Relaxed surfaces of SrNi4O8 (R-3m)

Miller indices refer to the conventional cell with roughly a = 5.7 Å, c = 17.9 Å. A slab's termination, or an adsorbate's site, needn't be the most stable one. Unless it was free, the lattice is the bulk crystal's, which may come from another functional.

A (0001) slab with N added as an adsorbate (NNi16O32Sr4, net moment 0.8 μB), relaxed in RPBE with the first 35 atoms held:
53
Lattice="5.8014 0 0 0 10.0608 0 0 0 27.4453" pbc="T T F"
Sr 2.901 5.17 6.785
O 0 3.38 8.426
O 2.901 3.484 8.354
O 1.468 0.808 8.546
O 4.333 0.808 8.546
O 1.491 5.898 8.453
O 4.311 5.898 8.453
O 2.901 8.405 8.55
O 0 8.446 8.58
Ni 0 1.68 9.42
Ni 1.45 4.214 9.415
Ni 4.351 4.214 9.415
Ni 2.901 1.672 9.471
Ni 2.901 6.749 9.509
Ni 0 6.766 9.531
Ni 1.456 9.242 9.518
Ni 4.346 9.242 9.518
O 1.439 2.567 10.38
O 4.362 2.567 10.38
O 0 4.983 10.415
O 2.901 5.04 10.412
O 0 0.031 10.456
O 1.519 7.593 10.522
O 4.283 7.593 10.522
O 2.901 9.971 10.544
Sr 0 3.345 12.416
Sr 2.901 8.37 12.529
O 0 1.743 14.401
O 1.382 4.121 14.424
O 4.419 4.121 14.424
O 2.901 1.623 14.489
O 0 6.674 14.533
O 2.901 6.732 14.53
O 1.461 9.147 14.566
O 4.34 9.147 14.566
Ni 1.46 2.454 15.43
Ni 4.341 2.454 15.43
Ni 0 4.941 15.43
Ni 2.901 4.921 15.412
Ni 2.901 10.034 15.416
Ni 0 0.015 15.456
Ni 1.453 7.491 15.516
Ni 4.349 7.491 15.516
O 0 3.309 16.395
O 2.901 3.265 16.364
O 1.405 5.787 16.478
O 4.396 5.787 16.478
O 0 8.232 16.533
O 2.901 8.27 16.508
O 1.075 0.688 17.579
O 4.726 0.688 17.579
N 0 0.749 18.239
Sr 0 6.558 18.151

A (0001) slab with N added as an adsorbate (NNi16O32Sr4, net moment 2.6 μB), relaxed in RPBE with the first 35 atoms held:
53
Lattice="5.8014 0 0 0 10.0608 0 0 0 27.4453" pbc="T T F"
Sr 2.901 5.17 6.785
O 0 3.38 8.426
O 2.901 3.484 8.354
O 1.468 0.808 8.546
O 4.333 0.808 8.546
O 1.491 5.898 8.453
O 4.311 5.898 8.453
O 2.901 8.405 8.55
O 0 8.446 8.58
Ni 0 1.68 9.42
Ni 1.45 4.214 9.415
Ni 4.351 4.214 9.415
Ni 2.901 1.672 9.471
Ni 2.901 6.749 9.509
Ni 0 6.766 9.531
Ni 1.456 9.242 9.518
Ni 4.346 9.242 9.518
O 1.439 2.567 10.38
O 4.362 2.567 10.38
O 0 4.983 10.415
O 2.901 5.04 10.412
O 0 0.031 10.456
O 1.519 7.593 10.522
O 4.283 7.593 10.522
O 2.901 9.971 10.544
Sr 0 3.345 12.416
Sr 2.901 8.37 12.529
O 0 1.743 14.401
O 1.382 4.121 14.424
O 4.419 4.121 14.424
O 2.901 1.623 14.489
O 0 6.674 14.533
O 2.901 6.732 14.53
O 1.461 9.147 14.566
O 4.34 9.147 14.566
Ni 1.453 2.459 15.309
Ni 4.349 2.459 15.309
Ni 2.901 4.918 15.394
Ni 5.801 4.904 15.443
Ni 1.441 7.448 15.533
Ni 4.36 7.448 15.532
Ni 0 10.026 15.489
Ni 2.901 10.025 15.513
O 1.438 0.889 16.362
O 4.364 0.889 16.362
O 1.398 5.732 16.459
O 4.402 5.735 16.456
O 2.903 8.312 16.475
O 5.8 8.164 16.551
Sr 0.027 6.582 18.512
N 2.527 6.173 19.667
O 3.775 5.997 19.818
O 2.109 7.367 19.797

A (0001) slab with N added as an adsorbate (NNi16O32Sr4, net moment 1.5 μB), relaxed in RPBE with the first 35 atoms held:
53
Lattice="5.8014 0 0 0 10.0608 0 0 0 27.4453" pbc="T T F"
Sr 2.901 5.17 6.785
O 0 3.38 8.426
O 2.901 3.484 8.354
O 1.468 0.808 8.546
O 4.333 0.808 8.546
O 1.491 5.898 8.453
O 4.311 5.898 8.453
O 2.901 8.405 8.55
O 0 8.446 8.58
Ni 0 1.68 9.42
Ni 1.45 4.214 9.415
Ni 4.351 4.214 9.415
Ni 2.901 1.672 9.471
Ni 2.901 6.749 9.509
Ni 0 6.766 9.531
Ni 1.456 9.242 9.518
Ni 4.346 9.242 9.518
O 1.439 2.567 10.38
O 4.362 2.567 10.38
O 0 4.983 10.415
O 2.901 5.04 10.412
O 0 0.031 10.456
O 1.519 7.593 10.522
O 4.283 7.593 10.522
O 2.901 9.971 10.544
Sr 0 3.345 12.416
Sr 2.901 8.37 12.529
O 0 1.743 14.401
O 1.382 4.121 14.424
O 4.419 4.121 14.424
O 2.901 1.623 14.489
O 0 6.674 14.533
O 2.901 6.732 14.53
O 1.461 9.147 14.566
O 4.34 9.147 14.566
Ni 1.449 2.469 15.421
Ni 4.353 2.469 15.421
Ni 0 4.992 15.431
Ni 2.9 4.972 15.415
Ni 1.461 7.505 15.512
Ni 4.341 7.506 15.51
Ni 0 10.032 15.49
Ni 2.902 10 15.499
O 2.901 3.322 16.333
O 1.445 0.83 16.392
O 4.357 0.831 16.392
O 0 3.313 16.377
O 1.397 5.826 16.459
O 4.404 5.827 16.458
O 0.001 8.219 16.574
Sr 5.788 6.56 18.344
N 3.475 6.716 19.695
O 2.261 6.718 19.799

A (0001) slab with O added as an adsorbate (Ni16O33Sr4, net moment 3.4 μB), relaxed in RPBE with the first 35 atoms held:
53
Lattice="5.8014 0 0 0 10.0608 0 0 0 27.4453" pbc="T T F"
Sr 2.901 5.17 6.785
O 0 3.38 8.426
O 2.901 3.484 8.354
O 1.468 0.808 8.546
O 4.333 0.808 8.546
O 1.491 5.898 8.453
O 4.311 5.898 8.453
O 2.901 8.405 8.55
O 0 8.446 8.58
Ni 0 1.68 9.42
Ni 1.45 4.214 9.415
Ni 4.351 4.214 9.415
Ni 2.901 1.672 9.471
Ni 2.901 6.749 9.509
Ni 0 6.766 9.531
Ni 1.456 9.242 9.518
Ni 4.346 9.242 9.518
O 1.439 2.567 10.38
O 4.362 2.567 10.38
O 0 4.983 10.415
O 2.901 5.04 10.412
O 0 0.031 10.456
O 1.519 7.593 10.522
O 4.283 7.593 10.522
O 2.901 9.971 10.544
Sr 0 3.345 12.416
Sr 2.901 8.37 12.529
O 0 1.743 14.401
O 1.382 4.121 14.424
O 4.419 4.121 14.424
O 2.901 1.623 14.489
O 0 6.674 14.533
O 2.901 6.732 14.53
O 1.461 9.147 14.566
O 4.34 9.147 14.566
Ni 1.447 2.473 15.423
Ni 4.354 2.473 15.423
Ni 0 4.963 15.433
Ni 2.901 4.95 15.432
Ni 1.429 7.469 15.526
Ni 4.373 7.469 15.526
Ni 0 10.048 15.472
Ni 2.901 10.059 15.531
O 1.429 0.857 16.401
O 4.372 0.857 16.401
O 0 3.309 16.382
O 2.901 3.274 16.363
O 1.362 5.796 16.479
O 4.44 5.796 16.479
O 0 8.234 16.548
O 2.901 8.194 16.697
O 2.901 7.844 18.042
Sr 0 6.708 18.245

A (0001) slab with CO added as an adsorbate (CNi16O33Sr4, net moment 3.5 μB), relaxed in RPBE with the first 35 atoms held:
54
Lattice="5.8014 0 0 0 10.0608 0 0 0 27.4453" pbc="T T F"
Sr 2.901 5.17 6.785
O 0 3.38 8.426
O 2.901 3.484 8.354
O 1.468 0.808 8.546
O 4.333 0.808 8.546
O 1.491 5.898 8.453
O 4.311 5.898 8.453
O 2.901 8.405 8.55
O 0 8.446 8.58
Ni 0 1.68 9.42
Ni 1.45 4.214 9.415
Ni 4.351 4.214 9.415
Ni 2.901 1.672 9.471
Ni 2.901 6.749 9.509
Ni 0 6.766 9.531
Ni 1.456 9.242 9.518
Ni 4.346 9.242 9.518
O 1.439 2.567 10.38
O 4.362 2.567 10.38
O 0 4.983 10.415
O 2.901 5.04 10.412
O 0 0.031 10.456
O 1.519 7.593 10.522
O 4.283 7.593 10.522
O 2.901 9.971 10.544
Sr 0 3.345 12.416
Sr 2.901 8.37 12.529
O 0 1.743 14.401
O 1.382 4.121 14.424
O 4.419 4.121 14.424
O 2.901 1.623 14.489
O 0 6.674 14.533
O 2.901 6.732 14.53
O 1.461 9.147 14.566
O 4.34 9.147 14.566
Ni 1.445 2.474 15.428
Ni 4.357 2.474 15.428
Ni 0 4.967 15.437
Ni 2.901 4.951 15.413
Ni 1.45 7.501 15.531
Ni 4.352 7.501 15.531
Ni 0 10.041 15.473
Ni 2.901 10.034 15.525
O 1.433 0.845 16.401
O 4.369 0.845 16.401
O 0 3.311 16.396
O 2.901 3.274 16.363
O 1.411 5.817 16.487
O 4.39 5.817 16.487
O 2.901 8.337 16.519
O 0 8.228 16.593
Sr 0.001 6.539 18.182
C 0.068 9.233 19.627
O 0.09 0.28 19.882
